Relaxed structures from a DFT study of interstitial H near the interface of Si3N4 on Si(001)

They can include metastable forms and reference structures, such as a clean host or a free molecule. Learned potentials proposed many of the starting structures, and made any amorphous part.

A periodic cell (H19N72Si163, charge -1), relaxed in HSE06:
254
Lattice="11.5491 0 0 0 11.5491 0 0.5542 0.4135 28.1478" pbc="T T T"
N 6.86 3.538 0.026
Si 6.552 8.964 0.022
N 11.38 5.048 0.111
N 6.567 10.651 0.12
N 4.047 4.012 0.458
N 4.237 0.317 0.585
Si 9.723 0.516 0.772
H 0.315 9.842 0.845
Si 9.725 8.219 0.861
Si 9.92 4.546 0.982
Si 2.492 3.564 1.154
Si 5.646 3.835 1.204
Si 2.648 0.091 1.271
Si 2.815 7.786 1.335
Si 5.703 11.445 1.419
Si 5.211 7.864 1.556
Si 9.956 2.384 2.226
Si 2.097 5.729 2.333
Si 9.714 10.101 2.313
Si 9.706 6.325 2.432
Si 5.876 5.83 2.518
Si 6.013 1.956 2.585
Si 2.193 9.718 2.562
Si 2.304 1.903 2.727
Si 5.752 9.7 2.931
Si 8.047 2.186 3.743
Si 0.158 6.061 3.704
Si 0.112 9.89 3.734
Si 0.207 2.167 3.785
Si 7.84 6.027 3.821
Si 3.946 5.801 3.879
Si 7.91 9.834 3.863
Si 4.176 1.974 4.077
Si 3.867 9.764 4.21
Si 0.186 4.122 5.116
Si 0.175 7.944 5.129
Si 0.17 0.226 5.173
Si 7.926 0.248 5.18
Si 7.915 4.076 5.159
Si 7.863 7.909 5.225
Si 4.055 3.968 5.313
Si 3.959 7.727 5.31
Si 4.02 0.144 5.491
Si 9.833 4.073 6.528
Si 9.816 7.874 6.543
Si 9.819 0.191 6.588
Si 2.065 4.043 6.567
Si 6.015 4.045 6.589
Si 2.027 7.86 6.603
Si 5.942 7.86 6.59
Si 2.018 0.212 6.675
Si 6.04 0.187 6.659
Si 9.815 2.158 7.914
Si 9.819 5.968 7.937
Si 9.811 9.781 7.944
Si 5.983 2.142 7.975
Si 2.042 2.159 7.981
Si 2.059 5.948 7.956
Si 5.977 5.957 7.963
Si 2.071 9.779 7.967
Si 5.977 9.77 7.97
Si 4.012 2.152 9.289
Si 7.912 2.159 9.316
Si 11.689 2.157 9.346
Si 11.717 5.947 9.337
Si 4.013 5.971 9.283
Si 7.894 5.964 9.316
Si 4.022 9.784 9.3
Si 7.889 9.75 9.336
Si 11.72 9.755 9.347
Si 4.015 0.19 10.596
Si 7.892 0.193 10.602
Si 11.716 0.183 10.624
Si 4.004 4.076 10.67
Si 7.882 4.076 10.713
Si 11.718 4.07 10.737
Si 7.875 7.832 10.743
Si 11.729 7.829 10.747
Si 4.016 7.857 10.698
Si 5.949 0.229 11.921
Si 2.102 0.21 11.956
Si 5.914 4.091 12.041
Si 9.798 11.679 11.966
Si 2.115 4.085 12.09
Si 9.8 4.08 12.089
Si 2.121 7.839 12.122
Si 5.918 7.836 12.101
Si 9.799 7.793 12.111
Si 5.88 2.132 13.312
Si 9.807 2.066 13.265
Si 2.072 9.863 13.33
Si 5.974 9.878 13.278
Si 2.145 2.109 13.35
Si 9.795 9.768 13.356
Si 2.141 5.933 13.598
Si 5.88 5.917 13.561
Si 9.803 5.923 13.595
Si 7.853 2.027 14.526
Si 11.728 2.03 14.592
Si 4.043 10.027 14.572
Si 7.86 9.745 14.677
Si 11.707 9.786 14.713
Si 4.023 2.192 14.791
Si 7.81 5.847 14.922
Si 11.765 5.926 14.989
Si 4.022 5.923 15.117
Si 7.848 11.727 15.921
Si 4.11 8.224 15.972
Si 11.645 11.732 16.019
Si 4.009 0.281 16.132
Si 7.864 3.74 16.082
Si 11.718 3.789 16.103
Si 7.77 7.873 16.143
Si 11.839 7.986 16.242
Si 3.991 3.797 16.577
H 9.622 9.811 17.108
Si 9.686 0.68 17.276
Si 9.795 3.149 17.286
Si 9.743 8.321 17.297
Si 2.35 8.689 17.401
Si 6.029 11.701 17.389
Si 1.987 11.789 17.411
Si 5.9 8.529 17.458
Si 6.169 3.204 17.651
Si 1.802 3.295 17.745
N 6.081 10.129 18.166
N 2.101 10.251 18.268
N 6.278 1.545 18.461
N 1.626 1.632 18.496
N 2.762 7.427 18.534
N 5.636 7.368 18.721
H 6.373 6.677 18.812
N 9.804 3.979 18.876
N 6.646 4.322 18.945
N 1.329 4.51 18.947
H 11.582 7.184 18.878
H 6.813 10.091 18.885
N 4.011 5.089 19.427
Si 4.166 6.823 19.398
N 11.129 9.887 19.44
Si 9.929 11.153 19.39
Si 1.351 7.327 19.529
Si 9.813 8.717 19.605
Si 8.223 4.053 19.675
Si 11.327 4.23 19.771
Si 1.24 10.151 19.805
Si 0.784 1.355 20.07
N 8.74 10.078 20.09
N 10.671 0.869 20.206
Si 6.409 1.687 20.225
Si 5.363 4.292 20.186
Si 2.466 4.887 20.263
H 10.056 1.64 20.436
N 1.633 8.723 20.534
N 7.817 2.618 20.623
N 5.094 2.698 20.699
N 0.509 2.916 20.671
N 1.743 6.328 20.807
N 1.585 11.525 20.843
H 3.959 10.279 20.928
N 9.275 7.763 20.962
N 8.397 5.042 21.079
H 6.099 8.665 21.063
N 4.151 7.167 21.166
N 10.948 5.053 21.273
N 5.979 0.561 21.506
Si 2.576 7.721 21.521
H 6.527 5.772 21.598
Si 8.336 9.234 21.577
N 5.775 5.1 21.653
Si 9.594 6.156 21.679
N 6.611 9.243 21.723
N 3.09 4.366 21.804
N 3.97 10.412 21.938
Si 8.311 3.588 21.998
Si 11.254 3.474 22.061
Si 4.879 1.791 22.162
Si 4.279 5.701 22.198
Si 5.69 10.582 22.313
Si 2.628 11.475 22.306
N 3.168 1.573 22.386
N 9.787 2.76 22.379
H 11.583 8.719 22.421
Si 2.502 3.107 22.844
N 11.282 7.934 22.984
H 11.147 11.39 23.002
N 2.399 8.086 23.099
N 0.825 3.014 23.231
N 8.971 9.572 23.179
N 9.262 6.429 23.392
N 8.01 3.815 23.703
N 5.459 2.047 23.806
Si 9.8 8.106 23.789
N 8.237 0.942 23.867
Si 9.112 2.415 23.913
N 4.21 5.96 23.893
Si 1.079 7.42 23.894
N 2.073 10.84 23.891
N 6.048 10.83 24.015
N 10.913 11.442 23.989
N 1.355 5.777 24.051
Si 9.222 11.062 24.211
H 4.412 7.939 24.302
Si 2.631 9.231 24.334
Si 6.599 0.886 24.448
N 3.085 3.536 24.376
H 0.605 5.254 24.491
Si 8.391 5.342 24.474
Si 2.819 5.216 24.733
N 4.269 8.85 24.723
Si 11.995 2.714 24.863
N 7.039 6.314 24.878
Si 5.483 5.678 25.001
Si 0.795 11.447 24.993
N 10.286 2.525 25.075
Si 4.497 2.831 25.052
N 1.357 8.412 25.277
Si 5.535 9.792 25.313
N 10.048 8.431 25.47
N 1.27 1.463 25.632
N 5.237 4.184 25.774
N 11.968 4.087 25.89
N 8.782 10.835 25.871
N 9.123 4.907 26.002
N 6.591 1.03 26.183
Si 10.323 3.751 26.246
N 3.97 1.799 26.31
N 6.947 8.858 26.277
Si 8.811 9.214 26.34
Si 6.755 7.094 26.433
Si 11.656 8.86 26.363
N 11.977 10.577 26.422
N 2.802 5.385 26.462
N 5.171 6.559 26.534
N 4.745 10.63 26.541
Si 8.009 0.403 27.035
Si 5.062 0.683 27.008
Si 2.374 1.851 26.953
H 4.001 10.118 26.994
Si 4.428 5.105 27.052
Si 1.398 4.644 27.164
H 10.257 3.273 27.625
Si 8.579 5.093 27.674
N 7.754 6.577 27.683
N 9.02 1.365 27.894
N 2.091 3.291 27.949
N 11.46 8.256 27.893
N 2.181 0.548 28.032
H 3.011 8.375 28.049
N 8.806 8.977 28.043
Si 0.631 11.322 27.99
H 7.766 2.987 28.14
H 11.867 6.495 28.114
H 8.339 7.318 28.058

A periodic cell (H19N72Si163, net moment 1 μB), relaxed in HSE06:
254
Lattice="11.5491 0 0 0 11.5491 0 0.5542 0.4135 28.1478" pbc="T T T"
N 6.864 3.547 0.024
Si 6.545 8.975 0.008
N 11.384 5.05 0.107
N 6.582 10.663 0.118
N 4.049 4.011 0.454
N 4.24 0.317 0.583
Si 9.754 0.525 0.735
Si 9.714 8.211 0.807
H 0.31 9.83 0.849
Si 9.917 4.559 0.946
Si 2.495 3.561 1.15
Si 5.645 3.84 1.201
Si 2.652 0.091 1.272
Si 2.819 7.784 1.329
Si 5.706 11.45 1.415
Si 5.214 7.868 1.547
Si 9.947 2.378 2.264
Si 2.109 5.727 2.331
Si 9.734 10.032 2.391
Si 5.875 5.836 2.512
Si 9.718 6.319 2.473
Si 6.008 1.961 2.582
Si 2.21 9.713 2.564
Si 2.309 1.903 2.725
Si 5.753 9.701 2.925
Si 0.183 6.056 3.715
Si 0.218 2.163 3.792
Si 8.032 2.189 3.758
Si 7.829 6.037 3.829
Si 0.148 9.868 3.765
Si 3.952 5.802 3.882
Si 7.894 9.831 3.891
Si 4.177 1.975 4.081
Si 3.876 9.764 4.217
Si 0.189 4.116 5.131
Si 0.171 0.225 5.189
Si 7.928 0.254 5.2
Si 7.919 4.081 5.172
Si 0.185 7.928 5.16
Si 4.059 3.968 5.316
Si 3.964 7.725 5.314
Si 7.862 7.905 5.253
Si 4.024 0.145 5.494
Si 9.836 4.074 6.538
Si 9.822 0.19 6.602
Si 2.073 4.04 6.575
Si 6.015 4.046 6.597
Si 2.041 7.853 6.621
Si 5.937 7.858 6.606
Si 9.82 7.871 6.56
Si 2.025 0.208 6.682
Si 6.038 0.185 6.67
Si 9.817 2.158 7.925
Si 5.987 2.142 7.982
Si 2.044 2.156 7.988
Si 2.065 5.941 7.969
Si 5.978 5.953 7.975
Si 9.821 5.965 7.952
Si 2.074 9.777 7.976
Si 5.978 9.769 7.981
Si 9.813 9.78 7.958
Si 4.015 2.151 9.294
Si 7.914 2.159 9.324
Si 11.721 5.945 9.346
Si 4.016 5.967 9.295
Si 7.895 5.962 9.326
Si 7.89 9.749 9.346
Si 4.024 9.783 9.31
Si 11.693 2.157 9.353
Si 11.723 9.754 9.356
Si 4.017 0.189 10.601
Si 7.894 0.192 10.608
Si 11.718 0.183 10.63
Si 4.006 4.072 10.678
Si 7.884 4.074 10.722
Si 11.721 4.068 10.745
Si 4.018 7.855 10.705
Si 7.877 7.831 10.751
Si 11.732 7.828 10.755
Si 5.951 0.229 11.926
Si 2.104 0.21 11.961
Si 5.916 4.09 12.047
Si 9.8 11.678 11.97
Si 2.118 4.083 12.096
Si 9.802 4.079 12.095
Si 2.123 7.838 12.128
Si 5.919 7.835 12.107
Si 9.801 7.792 12.117
Si 5.881 2.13 13.316
Si 9.808 2.065 13.269
Si 2.073 9.863 13.333
Si 5.976 9.877 13.281
Si 2.147 2.107 13.354
Si 9.796 9.767 13.359
Si 2.143 5.933 13.602
Si 5.88 5.916 13.565
Si 9.805 5.922 13.6
Si 7.854 2.025 14.528
Si 11.729 2.028 14.594
Si 4.044 10.027 14.575
Si 7.861 9.744 14.679
Si 11.709 9.785 14.715
Si 4.024 2.191 14.794
Si 7.811 5.846 14.924
Si 11.766 5.926 14.991
Si 4.023 5.923 15.121
Si 7.848 11.726 15.922
Si 4.111 8.224 15.973
Si 11.646 11.732 16.02
Si 4.01 0.28 16.134
Si 7.864 3.739 16.082
Si 11.718 3.789 16.103
Si 7.77 7.872 16.143
Si 11.841 7.985 16.243
Si 3.991 3.797 16.578
H 9.624 9.812 17.107
Si 9.686 0.681 17.274
Si 9.796 3.148 17.284
Si 9.744 8.321 17.294
Si 2.351 8.69 17.401
Si 6.029 11.699 17.389
Si 1.987 11.789 17.412
Si 5.901 8.53 17.458
Si 6.168 3.204 17.647
Si 1.802 3.294 17.744
N 6.082 10.129 18.167
N 2.101 10.251 18.268
N 6.278 1.545 18.459
N 1.625 1.632 18.497
N 2.762 7.427 18.534
N 5.638 7.366 18.719
H 6.374 6.674 18.806
N 9.804 3.978 18.875
N 6.646 4.322 18.941
N 1.329 4.51 18.945
H 11.579 7.182 18.876
H 6.816 10.091 18.883
N 4.011 5.089 19.427
Si 4.167 6.823 19.394
N 11.127 9.89 19.441
Si 9.928 11.156 19.387
Si 1.349 7.325 19.525
Si 9.812 8.72 19.599
Si 8.223 4.054 19.669
Si 11.327 4.231 19.768
Si 1.238 10.151 19.802
Si 0.782 1.357 20.068
N 8.737 10.081 20.085
N 10.668 0.871 20.208
Si 6.408 1.689 20.22
Si 5.364 4.293 20.182
Si 2.465 4.886 20.26
H 10.052 1.646 20.421
N 1.629 8.722 20.532
N 7.816 2.62 20.622
N 5.091 2.699 20.696
N 0.509 2.917 20.673
N 1.743 6.328 20.805
N 1.581 11.525 20.842
H 3.952 10.263 20.929
N 9.274 7.767 20.959
N 8.393 5.045 21.073
H 6.093 8.66 21.067
N 4.154 7.167 21.163
N 10.946 5.055 21.271
N 5.977 0.564 21.506
Si 2.579 7.72 21.512
H 6.52 5.777 21.592
Si 8.332 9.236 21.566
N 5.775 5.097 21.654
Si 9.591 6.157 21.668
N 6.608 9.243 21.721
N 3.086 4.366 21.805
N 3.967 10.411 21.937
Si 8.305 3.592 21.992
Si 11.25 3.478 22.058
Si 4.875 1.794 22.155
Si 4.277 5.7 22.191
Si 5.686 10.584 22.303
Si 2.625 11.477 22.297
N 3.165 1.574 22.387
N 9.783 2.769 22.382
H 11.583 8.704 22.388
Si 2.496 3.107 22.841
N 11.283 7.937 22.976
H 11.15 11.398 22.996
N 2.401 8.083 23.092
N 0.817 3.015 23.235
N 8.968 9.576 23.174
N 9.257 6.435 23.384
N 8.002 3.821 23.702
N 5.455 2.052 23.803
Si 9.799 8.108 23.771
N 8.234 0.947 23.862
Si 9.105 2.423 23.908
N 4.204 5.96 23.89
Si 1.078 7.418 23.879
N 2.071 10.841 23.889
N 1.35 5.776 24.049
N 6.045 10.835 24.009
N 10.912 11.448 23.983
Si 9.22 11.068 24.193
H 4.409 7.94 24.301
Si 2.63 9.231 24.322
Si 6.595 0.891 24.436
N 3.077 3.534 24.378
H 0.594 5.251 24.474
Si 8.383 5.352 24.459
Si 2.815 5.216 24.726
N 4.265 8.851 24.724
Si 11.986 2.71 24.863
N 7.032 6.321 24.872
Si 4.494 2.834 25.046
Si 5.478 5.679 24.993
Si 0.795 11.446 24.982
N 10.273 2.526 25.082
N 1.355 8.409 25.266
Si 5.529 9.8 25.301
N 10.046 8.428 25.461
N 1.261 1.459 25.638
N 5.236 4.185 25.772
N 11.96 4.082 25.898
N 8.787 10.839 25.86
N 9.117 4.923 25.992
N 6.594 1.036 26.178
Si 10.312 3.765 26.233
N 3.969 1.799 26.308
N 6.949 8.864 26.271
Si 11.649 8.853 26.332
Si 8.803 9.216 26.317
Si 6.745 7.1 26.421
N 11.974 10.569 26.416
N 2.8 5.383 26.459
N 5.165 6.562 26.53
N 4.755 10.63 26.546
Si 2.373 1.849 26.947
Si 8.008 0.398 27.014
Si 5.064 0.688 27.004
Si 4.427 5.106 27.046
H 4.003 10.122 26.988
Si 1.402 4.639 27.158
H 10.221 3.309 27.629
Si 8.567 5.109 27.655
N 7.741 6.588 27.678
N 9.034 1.343 27.898
N 11.467 8.257 27.879
N 2.18 0.546 28.033
N 2.088 3.287 27.95
H 3.009 8.374 28.045
N 8.808 8.99 28.029
Si 0.651 11.296 27.978
H 7.757 2.995 28.127
H 11.888 6.497 28.116
H 8.322 7.324 28.062
